Relaxed structures: amorphous SiO2/HfO2 with an oxide layer of 50% Ho and 50% Zr

Each slab has the added oxide between SiO2 below and HfO2 above. Learned potentials melted, quenched and relaxed it. DFT then relaxed only its middle, for up to 12 steps.

A slab (Hf24Ho4O110Si24Zr4), relaxed in r2SCAN:
166
Lattice="10.5 0 0 0 10.5 0 0 0 29" pbc="T T F"
O 3.506 0.895 5.028
O 6.03 0.002 5.155
O 0.724 1.404 5.178
O 8.492 1.073 5.256
O 3.828 8.836 5.467
Si 4.524 10.298 5.691
Si 2.151 1.126 5.911
Si 9.848 1.529 6.035
O 1.508 7.546 6.028
Si 7.138 0.727 6.101
O 4.62 3.964 6.14
O 7.426 4.479 6.084
O 1.972 4.996 6.237
O 9.909 5.659 6.318
O 9.697 3.078 6.442
Si 2.565 8.672 6.511
O 1.912 10.171 6.633
O 6.497 2.115 6.671
Si 6.124 3.7 6.743
Si 0.924 6.165 6.702
O 2.488 2.455 6.807
Si 3.104 3.962 6.807
Si 8.919 4.444 6.79
O 4.598 0.019 7.329
O 9.974 0.565 7.348
O 7.571 10.186 7.284
O 3.237 8.404 7.986
Si 8.942 10.105 8.166
O 6.092 4.233 8.286
O 3.309 4.565 8.272
O 0.801 6.593 8.271
O 8.658 4.427 8.409
O 9.435 8.549 8.401
Si 4.135 9.627 8.614
O 5.539 8.73 8.651
O 7.17 6.768 8.96
Si 10.309 7.456 9.232
Si 8.138 5.57 9.476
Si 5.821 7.44 9.547
O 8.649 0.232 9.598
O 4.644 6.352 9.575
Si 6.251 3.717 9.834
Si 3.761 5.023 9.769
O 7.003 2.308 9.965
O 9.432 6.338 10.02
O 4.043 10.088 10.168
O 4.737 3.841 10.414
O 0.469 8.282 10.437
Si 7.735 1.033 10.64
O 7.259 4.768 10.572
O 2.564 5.354 10.8
O 5.841 8.117 11.046
O 6.476 0.171 11.118
Si 5.261 9.634 11.264
O 8.801 1.312 11.835
Si 0.187 8.176 12.038
Si 2.1 5.654 12.355
O 1.294 7.099 12.504
O 0.07 9.767 12.46
O 9.31 7.59 12.737
O 4.786 9.73 12.786
Si 9.377 0.315 12.985
O 1.371 4.385 12.968
O 3.431 6.074 13.233
O 8.079 9.854 13.39
Si 8.615 8.405 13.958
O 7.452 2.405 14.071
O 10.036 1.067 14.238
Ho 1.119 2.713 14.347
O 7.217 7.644 14.373
Ho 5.432 2.072 14.535
O 3.434 3.003 14.49
Zr 5.486 8.898 14.526
Si 3.388 6.589 14.771
O 3.582 8.205 14.836
O 9.779 3.915 14.859
Si 8.316 3.217 15.155
O 9.603 8.843 15.152
O 5.169 0.12 15.363
O 4.671 5.754 15.442
O 7.335 4.494 15.51
O 2.145 5.957 15.618
O 1.634 0.817 15.661
Zr 3.521 4.103 16.134
Zr 6.844 6.293 16.052
Zr 0.017 10.315 16.241
Ho 0.092 5.327 16.341
O 1.595 3.473 16.449
O 5.617 8.028 16.435
Ho 3.245 10.199 16.416
O 8.597 2.302 16.473
O 5.117 2.859 16.491
O 8.752 6.706 16.553
O 1.479 8.977 16.849
O 0.029 1.298 18.045
O 9.81 9.384 18.048
O 3.36 1.294 18.083
O 6.771 6.401 18.117
O 10.311 4 18.212
O 3.504 6.61 18.212
O 0.171 6.692 18.222
O 6.901 1.252 18.306
O 3.47 3.868 18.273
O 3.627 9.158 18.319
O 6.961 3.767 18.367
Hf 8.682 7.714 18.397
O 7.015 8.943 18.431
Hf 5.285 2.497 18.535
Hf 8.617 2.498 18.469
Hf 1.64 2.559 18.474
Hf 1.882 7.779 18.516
Hf 5.253 7.809 18.574
Hf 3.429 0.013 19.845
Hf 6.96 5.123 19.826
Hf 3.5 5.224 19.826
Hf 10.477 5.225 19.837
Hf 6.972 10.383 19.824
Hf 10.366 10.421 19.768
O 8.693 6.306 19.864
O 1.66 1.073 19.974
O 5.13 1.057 20.027
O 8.739 1.073 19.984
O 1.773 6.294 20.076
O 5.23 6.32 20.061
O 1.628 9.019 20.107
O 1.64 3.749 20.161
O 5.184 3.768 20.233
O 8.725 3.791 20.261
O 5.209 9.034 20.276
O 8.774 9.005 20.296
O 3.439 4.905 21.915
O 6.944 4.904 21.911
O 10.454 4.905 21.915
O 3.448 10.154 21.923
O 6.951 10.155 21.925
O 10.453 10.156 21.919
O 3.451 2.378 22.116
O 6.955 2.379 22.113
O 10.453 2.378 22.118
O 3.446 7.629 22.116
O 6.948 7.629 22.108
O 10.447 7.63 22.11
Hf 1.701 3.496 22.404
Hf 5.201 3.495 22.397
Hf 8.704 3.493 22.4
Hf 1.697 8.746 22.404
Hf 5.198 8.746 22.407
Hf 8.699 8.746 22.403
Hf 3.452 0.909 23.506
Hf 6.954 0.912 23.506
Hf 10.453 0.907 23.507
Hf 3.444 6.157 23.501
Hf 6.946 6.159 23.496
Hf 10.447 6.16 23.5
O 1.704 2.058 23.934
O 5.205 2.058 23.926
O 8.702 2.059 23.933
O 1.698 4.866 23.877
O 5.194 4.865 23.866
O 8.697 4.868 23.867
O 1.693 7.309 23.93
O 5.199 7.306 23.928
O 8.694 7.308 23.927
O 1.7 10.115 23.878
O 5.201 10.116 23.88
O 8.706 10.116 23.877

A slab (Hf24Ho4O110Si24Zr4), relaxed in r2SCAN:
166
Lattice="10.5 0 0 0 10.5 0 0 0 29" pbc="T T F"
O 4.682 3.587 5.146
O 3.889 1.062 5.23
O 5.248 6.187 5.223
O 7.399 4.626 5.258
O 4.439 8.883 5.32
O 2.062 2.992 5.583
Si 5.783 4.693 5.641
O 0.279 1.008 5.663
O 9.86 3.636 5.834
Si 3.622 2.554 5.869
O 8.658 9.953 5.919
O 9.553 6.292 5.992
Si 5.192 7.603 6.018
Si 4.602 10.347 6.027
O 6.201 0.14 6.195
Si 0.587 2.57 6.155
Si 8.778 4.847 6.158
O 6.732 8.081 6.295
O 0.325 8.695 6.43
Si 10.162 10.208 6.46
Si 7.301 9.563 6.698
Si 10.303 7.266 7.084
O 5.727 4.439 7.234
O 4.367 7.405 7.389
O 3.867 2.398 7.489
O 4.069 10.345 7.573
O 8.222 4.952 7.705
O 1.017 6.368 7.7
O 0.714 2.523 7.77
O 10.142 0.188 8.014
O 9.318 7.638 8.328
O 7.586 9.566 8.3
Si 6.739 4.906 8.391
Si 4.22 1.172 8.515
Si 10.347 1.604 8.781
Si 4.479 6.776 8.862
O 3.24 5.735 9.05
O 5.977 6.167 9.007
O 8.884 2.216 9.155
Si 1.643 6.064 9.157
O 5.493 1.691 9.334
Si 8.551 8.69 9.294
O 6.946 3.911 9.622
O 3.234 0.693 9.758
O 0.893 4.793 9.832
O 4.431 7.852 10.031
O 1.464 7.384 10.106
O 0.648 1.602 10.176
Si 8.016 2.932 10.303
O 7.696 7.816 10.325
O 9.499 9.619 10.262
Si 5.478 2.037 10.934
O 7.085 1.968 11.235
Si 3.397 0.231 11.324
O 8.804 3.717 11.467
O 4.902 3.38 11.608
Zr 0.038 4.701 11.591
O 9.897 6.585 11.58
Si 0.863 7.295 11.63
Si 4.559 8.106 11.626
O 4.844 0.811 11.788
Si 0.851 1.612 11.788
O 3.382 9.204 11.811
Si 7.415 7.988 11.912
Si 9.79 9.662 11.876
O 5.986 8.8 11.951
O 2.232 0.907 12.173
O 0.633 8.784 12.215
O 10.125 0.688 12.37
O 1.026 3.103 12.375
O 1.666 6.049 12.358
O 4.385 6.843 12.599
O 8.494 9.029 12.59
O 7.228 6.631 12.714
Ho 3.554 4.835 12.762
Ho 6.75 3.225 13.363
O 7.495 1.263 13.828
O 5.371 4.798 13.988
Hf 6.061 6.763 14.427
O 5.223 2.334 14.682
Zr 5.93 0.325 14.798
O 2.842 4.256 14.767
O 5.702 8.709 14.824
O 10.067 3.602 14.906
O 7.555 3.634 15.421
Ho 8.834 1.801 15.46
O 7.746 6.502 15.451
Hf 4.585 3.934 15.789
O 4.697 6.309 15.877
O 4.245 0.078 15.972
Zr 1.325 3.502 15.981
Zr 8.887 5.044 16.007
O 7.197 0.502 16.273
O 0.446 5.489 16.329
O 0.433 1.568 16.396
O 3.21 2.57 16.631
Ho 4.343 8.385 16.638
Hf 3.76 0.947 17.7
O 2.646 9.285 17.66
O 8.73 2.156 17.814
O 5.532 1.99 17.918
O 4.856 4.574 17.867
O 1.412 3.791 18.043
O 9.082 4.951 18.039
O 2.545 6.219 18.121
O 5.554 9.774 18.091
O 8.971 10.01 18.09
Hf 10.379 0.967 18.242
Hf 7.129 0.754 18.314
Hf 0.59 5.764 18.34
Si 3.994 5.766 18.629
O 4.764 7.194 18.673
O 1.9 0.94 18.77
O 0.284 7.679 19.079
O 7.449 7.595 19.423
Hf 1.965 9.26 19.472
Hf 5.485 3.371 19.57
Hf 8.764 3.595 19.57
Hf 9.041 8.672 19.616
O 3.745 2.318 19.706
Hf 5.755 8.611 19.698
O 7.191 2.228 19.789
O 10.398 2.225 19.816
Hf 1.828 2.908 19.777
O 7.126 4.707 20.093
O 0.243 4.784 20.109
O 3.864 4.992 20.07
O 3.782 9.781 20.115
O 0.179 10.087 20.059
O 7.264 10.071 20.087
O 1.97 3.624 21.73
O 5.469 3.624 21.729
O 8.964 3.626 21.732
O 1.98 8.874 21.726
O 5.481 8.874 21.73
O 8.975 8.876 21.727
O 1.972 0.903 21.919
O 5.474 0.902 21.927
O 8.973 0.906 21.923
O 1.974 6.153 21.924
O 5.476 6.153 21.926
O 8.975 6.154 21.925
Hf 0.223 5.04 22.212
Hf 3.724 5.04 22.21
Hf 7.223 5.038 22.214
Hf 0.222 10.291 22.205
Hf 3.723 10.289 22.209
Hf 7.224 10.289 22.213
Hf 1.97 2.375 23.313
Hf 5.47 2.377 23.315
Hf 8.97 2.376 23.316
Hf 1.976 7.627 23.311
Hf 5.478 7.627 23.316
Hf 8.977 7.627 23.313
O 0.222 1.228 23.736
O 3.718 1.232 23.735
O 7.221 1.229 23.741
O 0.215 3.671 23.686
O 3.719 3.674 23.687
O 7.213 3.671 23.69
O 0.227 6.481 23.74
O 3.725 6.483 23.735
O 7.227 6.479 23.741
O 0.226 8.922 23.679
O 3.728 8.925 23.687
O 7.229 8.923 23.689

A slab (Hf24Ho4O110Si24Zr4), relaxed in r2SCAN:
166
Lattice="10.5 0 0 0 10.5 0 0 0 29" pbc="T T F"
O 6.951 3.549 5.148
O 6.337 0.711 5.218
O 4.456 2.57 5.518
O 8.089 6.135 5.473
O 9.718 8.455 5.53
Si 6.037 2.273 5.659
O 7.079 8.586 5.7
O 1.895 8.942 5.682
O 0.237 0.528 5.825
Si 7.242 4.876 6.12
Si 8.378 7.651 6.065
Si 0.393 9.435 6.124
Si 6.135 9.835 6.139
O 2.039 2.406 6.155
O 3.613 6.975 6.209
O 4.548 9.423 6.189
O 5.799 5.492 6.514
Si 3.227 8.515 6.537
O 9.952 2.892 6.646
Si 0.662 1.818 6.731
Si 3.451 2.865 6.774
O 3.433 4.455 7.056
Si 4.321 5.8 7.08
O 6.229 2.314 7.257
O 8.01 4.345 7.465
O 6.647 10.227 7.636
O 8.595 7.397 7.653
O 0.296 9.447 7.737
Si 8.977 3.139 7.928
O 2.76 8.645 8.111
O 3.767 2.085 8.191
Si 6.831 1.205 8.257
O 0.946 1.65 8.341
O 8.358 1.677 8.36
O 4.397 6.359 8.576
Si 1.286 8.733 8.798
O 0.512 7.299 8.975
Si 9.341 7.369 9.105
O 9.857 3.48 9.252
O 5.98 1.538 9.61
Si 4.348 1.645 9.604
Si 0.537 2.448 9.716
O 8.982 8.758 9.876
O 3.947 0.133 9.972
O 8.688 6.165 9.989
Si 4.543 6.502 10.161
O 1.7 9.333 10.247
O 1.702 3.413 10.318
O 3.914 7.932 10.549
O 6.087 6.343 10.555
O 0.152 1.256 10.726
O 3.663 5.3 10.847
Si 3.255 9.386 10.772
O 4.034 2.607 10.884
O 6.656 9.719 10.911
Si 2.969 3.849 11.239
Si 7.577 6.247 11.2
Si 8.082 9.09 11.209
O 7.919 7.64 11.982
Si 10.287 0.533 12.139
O 7.623 4.934 12.139
O 8.894 10.22 12.054
Ho 5.687 0.593 12.15
O 3.529 9.828 12.309
O 6.649 2.424 12.684
O 0.851 9.969 12.742
O 2.673 4.081 12.793
O 10.237 1.756 13.181
Si 6.811 3.941 13.165
O 4.79 7.432 13.211
O 5.389 4.628 13.605
Zr 3.637 5.779 13.662
Zr 2.231 9.306 13.941
O 6.165 9.918 13.879
O 2.071 7.262 14.056
Si 5.496 8.467 14.231
O 2.557 0.948 14.557
O 7.533 3.95 14.658
Zr 0.61 2.165 14.866
O 0.04 3.992 14.883
O 6.541 7.593 15.102
O 4.162 9.032 15.14
O 3.728 5.465 15.539
O 4.971 2.136 15.552
O 0.941 9.157 15.63
Si 3.454 1.609 15.755
O 9.362 6.515 15.818
O 9.699 1.171 15.914
Ho 5.588 4.344 15.956
Hf 9.001 4.52 16.028
Ho 1.1 6.947 16.027
Ho 7.247 1.042 16.052
O 2.373 2.744 16.299
O 8.3 9.485 16.448
Hf 7.708 7.504 16.68
Hf 10.164 9.915 17.028
O 3.33 0.624 17.09
O 7.684 2.956 17.121
O 7.38 5.453 17.139
Zr 4.243 9.208 17.172
O 2.662 7.894 17.426
O 10.386 4.374 17.524
O 5.659 7.824 17.516
O 5.907 0.268 17.615
O 0.02 7.901 17.851
O 0.696 0.925 18.09
O 5.385 4.117 18.176
Hf 2.326 2.188 18.326
O 2.445 4.176 18.826
O 7.816 7.713 18.78
Hf 7.484 4.151 18.87
O 9.302 9.915 19.061
O 4.09 9.164 19.273
Hf 0.245 4.42 19.43
Hf 2.457 7.834 19.4
Hf 5.515 0.783 19.513
O 3.912 2.035 19.476
O 9.118 2.921 19.497
Hf 5.847 7.683 19.507
O 9.101 5.63 19.553
Hf 9.636 7.681 19.59
Hf 9.985 1.135 19.708
Hf 4.273 4.467 19.689
O 3.965 6.448 19.652
O 6.554 2.448 20.003
O 1.115 6.279 19.997
O 1.109 2.453 20.06
O 6.405 5.723 20.05
O 1.238 9.245 20.107
O 6.473 9.552 20.151
O 5.183 0.739 21.697
O 10.435 0.738 21.69
O 5.184 4.238 21.697
O 10.435 4.239 21.691
O 5.185 7.737 21.696
O 10.435 7.738 21.692
O 2.462 0.733 21.892
O 7.71 0.733 21.892
O 2.462 4.234 21.89
O 7.711 4.234 21.891
O 2.463 7.734 21.888
O 7.713 7.733 21.892
Hf 1.35 2.483 22.175
Hf 6.598 2.484 22.181
Hf 1.349 5.983 22.174
Hf 6.599 5.983 22.181
Hf 1.35 9.483 22.176
Hf 6.599 9.482 22.181
Hf 3.935 0.732 23.281
Hf 9.187 0.733 23.276
Hf 3.934 4.233 23.281
Hf 9.186 4.233 23.277
Hf 3.934 7.732 23.279
Hf 9.187 7.731 23.278
O 10.482 2.485 23.647
O 10.483 5.986 23.649
O 10.482 9.487 23.648
O 2.789 2.484 23.703
O 5.231 2.485 23.655
O 8.042 2.484 23.703
O 2.789 5.983 23.702
O 5.23 5.986 23.654
O 8.041 5.982 23.705
O 2.79 9.483 23.703
O 5.23 9.485 23.653
O 8.042 9.483 23.704

A slab (Hf24Ho4O110Si24Zr4), relaxed in r2SCAN:
166
Lattice="10.5 0 0 0 10.5 0 0 0 29" pbc="T T F"
O 7.549 8.555 5.197
O 10.416 8.448 5.334
O 9.002 6.321 5.378
O 5.518 10.246 5.541
O 6.22 2.295 5.729
Si 8.935 7.883 5.738
O 3.552 1.296 5.839
O 8.865 1.651 5.922
O 2.024 6.709 5.991
O 2.268 9.375 5.95
O 0.997 1.225 6.067
O 0.493 4.634 6.137
Si 5.123 1.172 6.219
O 8.237 4.099 6.188
Si 1.264 8.144 6.238
Si 6.49 9.203 6.276
Si 7.66 2.62 6.441
Si 9.44 5.14 6.407
Si 2.34 0.419 6.473
Si 10.136 1.412 6.892
Si 1.809 5.321 6.857
O 5.609 8.139 7.132
O 3.163 4.462 7.16
O 8.773 8.165 7.347
O 7.305 10.165 7.324
O 9.89 0.076 7.77
O 0.75 8.021 7.787
O 5.156 1.197 7.857
O 10.246 2.674 7.92
O 9.471 5.821 7.884
O 7.465 2.416 8.045
Si 8.641 9.618 8.049
O 2.434 0.303 8.083
O 1.423 5.681 8.41
O 5.323 3.706 8.557
Si 4.047 4.688 8.552
O 4.529 6.225 8.563
Si 0.167 6.698 8.583
Si 5.025 7.752 8.607
Si 6.013 2.256 8.754
O 3.753 8.69 9.024
Si 2.969 10.015 9.38
Si 10.26 2.804 9.606
O 8.299 9.54 9.607
O 6.17 7.951 9.74
O 3.239 4.176 9.842
O 10.098 7.09 10.044
O 0.6 4.091 10.091
O 0.491 1.495 10.213
O 4.046 0.318 10.293
O 6.148 1.787 10.28
O 1.731 9.689 10.331
O 8.812 2.995 10.358
Si 7.231 8.82 10.565
Si 1.988 4.6 10.791
Si 5.353 0.672 11.114
Si 0.865 0.252 11.19
O 2.148 6.13 11.244
O 8.404 5.43 11.303
Si 9.263 6.795 11.418
O 6.461 9.989 11.463
O 8.087 7.974 11.637
Si 8.511 3.856 11.742
O 10.094 10.016 11.76
O 2.093 3.824 12.224
O 1.952 0.907 12.302
O 4.793 1.246 12.537
O 7.109 3.366 12.466
O 9.74 3.697 12.744
O 10.173 6.877 12.74
Ho 8.691 10.286 13.249
Si 3.287 0.898 13.263
Ho 2.548 5.986 13.312
Hf 0.855 2.921 13.594
O 10.099 1.285 13.755
Zr 5.593 3.321 13.795
O 4.405 4.871 13.788
O 3.145 2.263 14.113
O 3.362 10.088 14.171
O 0.972 4.848 14.552
O 4.308 7.312 14.59
Zr 10.245 7.168 14.701
O 1.73 7.593 14.719
O 9.665 9.07 14.717
O 6.453 4.484 15.225
O 7.932 0.664 15.319
O 5.488 1.818 15.323
O 8.724 6.064 15.342
O 1.091 2.383 15.601
Zr 4.776 5.735 15.72
Hf 3.198 8.648 15.659
Ho 10.316 0.495 15.761
O 3.258 4.42 16.141
Si 6.804 1.379 16.198
Ho 3.25 1.852 16.328
Zr 1.253 4.389 16.532
Hf 7.963 4.911 16.68
O 1.608 9.969 16.658
O 7.344 2.797 16.881
O 4.206 9.994 16.873
O 0.68 6.347 17.012
O 3.787 7.089 17.096
O 9.749 3.867 17.224
O 6.331 6.121 17.252
O 6.388 0.681 17.648
O 9.795 10.454 17.782
O 1.766 2.855 17.938
O 4.545 2.971 17.889
O 8.741 6.555 18.177
Hf 1.223 10.067 18.644
Hf 6.45 2.78 18.736
Hf 4.769 10.261 18.73
Hf 0.089 6.778 18.825
O 2.914 0.685 18.884
O 7.726 4.354 18.938
O 1.984 8.109 18.969
Hf 9.578 3.177 19.125
Hf 6.949 6.691 19.094
Hf 3.582 6.796 19.082
O 2.667 5.049 19.183
O 7.369 8.693 19.167
Hf 3.159 3.113 19.266
Hf 8.581 10.203 19.303
O 8.048 1.717 19.392
O 4.935 8.367 19.541
O 10.207 8.754 19.629
O 0.138 1.455 19.687
O 10.476 4.955 19.688
O 5.333 5.419 19.666
O 5.213 1.517 19.788
O 3.879 3.292 21.31
O 9.132 3.295 21.3
O 3.881 6.788 21.309
O 9.132 6.787 21.299
O 3.885 10.288 21.308
O 9.135 10.287 21.299
O 1.159 3.283 21.502
O 6.406 3.287 21.505
O 1.159 6.783 21.504
O 6.408 6.786 21.505
O 1.162 10.284 21.498
O 6.409 10.286 21.5
Hf 0.05 1.532 21.784
Hf 5.297 1.536 21.793
Hf 0.046 5.034 21.787
Hf 5.294 5.037 21.795
Hf 0.049 8.532 21.784
Hf 5.297 8.537 21.793
Hf 2.63 3.282 22.894
Hf 7.884 3.286 22.887
Hf 2.631 6.782 22.894
Hf 7.885 6.784 22.888
Hf 2.632 10.282 22.891
Hf 7.886 10.285 22.885
O 1.485 1.531 23.315
O 3.927 1.536 23.265
O 6.74 1.535 23.315
O 9.179 1.538 23.253
O 1.484 5.031 23.317
O 3.925 5.037 23.268
O 6.737 5.036 23.318
O 9.178 5.038 23.261
O 1.485 8.534 23.315
O 3.927 8.535 23.265
O 6.739 8.537 23.316
O 9.18 8.535 23.256

A slab (Hf24Ho4O110Si24Zr4), relaxed in r2SCAN:
166
Lattice="10.5 0 0 0 10.5 0 0 0 29" pbc="T T F"
O 6.747 2.186 5.243
O 5.884 4.93 5.157
O 7.482 9.965 5.309
O 4.007 6.961 5.441
O 6.456 7.503 5.455
O 4.28 2.982 5.606
O 2.08 8.963 5.649
O 2.395 1.121 5.725
Si 5.82 3.424 5.813
O 1.711 3.65 5.809
O 1.597 6.34 5.778
Si 5.43 6.338 5.884
Si 7.099 0.85 6.109
Si 2.645 7.499 6.131
Si 7.484 8.54 6.121
Si 2.865 2.581 6.246
O 9.919 5.189 6.228
O 8.898 7.745 6.168
Si 1.023 4.974 6.42
Si 1.762 10.338 6.48
O 0.201 0.15 6.809
O 5.765 0.5 7.009
O 8.332 1.097 7.129
Si 9.241 6.435 7.058
O 6.34 3.605 7.354
O 5.428 6.012 7.5
O 7.943 5.783 7.749
O 2.886 7.628 7.735
O 7.07 8.876 7.669
O 3.097 2.569 7.845
Si 9.657 0.679 7.94
O 2.472 10.2 7.923
O 1.308 4.886 8.022
Si 6.574 5.019 8.136
O 10.321 6.966 8.179
Si 6.027 9.979 8.26
O 10.076 2.051 8.734
Si 3.154 8.936 8.657
O 4.735 9.194 8.787
Si 0.407 5.688 9.124
O 9.545 10.253 9.301
Si 3.149 2.932 9.407
O 6.706 0.255 9.496
O 3.796 4.423 9.567
O 6.553 4.864 9.716
O 10.058 4.413 9.815
Si 0.098 2.868 9.98
O 1.694 2.935 10.116
O 2.467 8.854 10.088
O 3.923 1.717 10.208
O 1.121 6.428 10.337
Si 9.715 0.218 10.869
Si 6.911 0.785 10.998
Si 4.234 5.157 10.959
O 7.371 2.3 11.082
O 10.117 1.795 11.157
O 4.91 6.614 11.237
Si 1.897 9.228 11.532
Zr 7.184 4.244 11.595
O 0.353 9.787 11.55
O 8.244 10.417 11.64
Si 4.036 1.083 11.707
O 5.549 0.457 11.839
O 5.071 4.048 11.765
O 2.865 5.268 11.851
Si 1.63 6.291 11.87
O 8.715 5.454 12.029
O 2.817 10.483 12.088
O 1.877 7.833 12.348
Si 5.218 7.116 12.831
O 3.731 2.136 12.868
O 0.648 5.574 12.886
O 6.782 7.447 12.924
O 4.371 8.434 13.212
Si 9.587 5.765 13.333
O 6.784 4.173 13.512
Ho 7.963 8.947 13.741
Zr 4.504 3.952 13.847
O 4.696 5.957 13.869
O 9.502 7.282 13.951
Ho 2.233 1.462 14.354
O 9.478 4.654 14.512
O 2.609 3.561 14.752
Zr 3.531 8.895 14.983
O 1.561 9.175 14.958
O 0.381 2.146 15.185
O 5.455 2.877 15.174
O 3.889 0.377 15.328
O 6.575 9.524 15.32
Ho 7.595 3.761 15.486
O 9.249 9.467 15.564
O 7.737 1.661 15.712
Hf 0.72 4.137 15.728
Hf 0.123 7.808 15.798
O 1.333 6.047 15.894
Hf 5.771 1.062 16.052
Ho 9.644 1.002 16.529
O 3.547 8.044 16.68
O 8.886 7.203 16.772
O 9.624 4.422 17.105
Hf 7.692 8.998 17.066
O 1.717 3.7 17.506
O 6.808 4.363 17.453
O 1.228 0.505 17.642
O 4.87 2.145 17.577
O 0.98 7.822 17.583
O 6.468 0.068 17.671
O 6.649 7.456 17.869
Hf 2.376 6.096 17.962
Hf 8.03 5.805 18.073
Hf 2.307 9.189 18.194
O 9.091 9.943 18.215
Hf 2.752 2.026 18.341
O 4.179 5.332 18.383
O 9.585 2.091 18.482
O 3.639 0.135 18.592
Hf 5.449 3.839 19.112
Zr 10.456 3.924 19.121
O 3.279 7.643 19.113
Hf 5.437 0.641 19.342
Hf 10.402 0.457 19.392
Hf 5.251 7.337 19.356
O 1.386 5.442 19.499
O 9.097 5.265 19.555
O 1.264 2.144 19.781
O 6.594 2.245 19.785
O 3.943 2.538 19.764
O 6.428 5.662 19.753
O 6.037 9.184 19.812
O 1.234 9.452 19.812
O 0.017 0.462 21.444
O 5.268 0.459 21.446
O 5.264 3.949 21.448
O 0.015 7.448 21.444
O 5.266 7.45 21.441
O 0.013 3.949 21.454
O 2.541 0.452 21.635
O 7.792 0.456 21.642
O 2.538 3.948 21.648
O 2.537 7.446 21.632
O 7.789 7.454 21.639
O 7.789 3.953 21.651
Hf 1.422 2.199 21.934
Hf 6.673 2.203 21.936
Hf 1.421 5.697 21.933
Hf 6.673 5.702 21.93
Hf 1.426 9.2 21.921
Hf 6.676 9.204 21.929
Hf 4.007 0.449 23.025
Hf 9.261 0.453 23.029
Hf 4.009 3.947 23.031
Hf 9.257 3.952 23.037
Hf 4.006 7.447 23.02
Hf 9.257 7.452 23.026
O 0.049 2.199 23.408
O 5.297 2.201 23.405
O 0.048 5.704 23.405
O 5.297 5.701 23.397
O 0.049 9.204 23.388
O 2.859 9.197 23.446
O 5.297 9.2 23.393
O 2.858 2.195 23.46
O 8.11 2.202 23.465
O 2.859 5.702 23.457
O 8.108 5.707 23.459
O 8.11 9.203 23.457
